Relaxed point defects in LaRhSn (P-62m)

Each is one defect in a periodic cell, named by the atoms that it adds and removes. Nearby atoms may have rearranged, and its site needn't be the most stable one. Unless it was free, the lattice is the bulk crystal's, which may come from another functional.

One Rh vacancy (La18Rh17Sn18), relaxed in r2SCAN:
53
Lattice="7.5144 0 -8.4788 -3.7572 6.5077 -8.4788 3.7572 6.5077 8.4788" pbc="T T T"
Sn 4.689 4.916 -14.834
Sn 1.913 6.5 -14.839
Sn 4.684 8.033 -14.835
Rh 3.745 6.474 -12.707
Sn 4.671 4.917 -10.581
Sn 1.914 6.508 -10.6
Sn 4.676 8.099 -10.61
La 5.936 2.687 -8.489
La 2.18 3.796 -8.488
La -0.621 6.498 -8.488
Rh 3.738 6.536 -8.485
La 6.873 6.531 -8.489
La 2.186 9.221 -8.49
La 5.95 10.298 -8.49
Rh 7.499 12.984 -8.485
Rh 3.821 2.193 -6.36
Sn 4.615 4.942 -6.357
Sn 1.913 6.497 -6.355
Sn 4.673 8.108 -6.361
Rh 7.503 8.61 -6.36
Rh -0.052 8.72 -6.36
Rh 3.757 10.846 -6.378
Rh 0 4.338 -6.346
La 5.932 2.687 -4.221
La 2.182 3.795 -4.222
La -0.621 6.5 -4.222
Rh 3.734 6.535 -4.229
La 6.876 6.535 -4.221
La 2.19 9.224 -4.236
La 5.946 10.3 -4.236
Rh 7.514 4.338 -2.203
Sn 0.92 1.587 -2.103
Rh 3.76 2.176 -2.12
Sn 4.676 4.917 -2.131
Sn 1.923 6.511 -2.103
Sn 9.434 6.508 -2.131
Sn 4.679 8.104 -2.121
Rh -0.007 8.676 -2.12
Rh 7.519 8.671 -2.12
Rh 3.757 10.846 -2.126
Sn 0.921 11.419 -2.121
Rh 0 4.338 -2.031
La 2.22 3.798 -0.011
Rh 3.792 6.51 -0.006
La 6.893 6.512 -0.011
La 2.198 9.229 -0.009
Sn 4.686 4.914 2.118
Sn 1.972 6.548 2.122
Sn 4.67 8.11 2.123
La 6.893 6.507 4.242
La 2.221 3.793 4.257
Rh 3.792 6.514 4.25
La 2.195 9.228 4.257
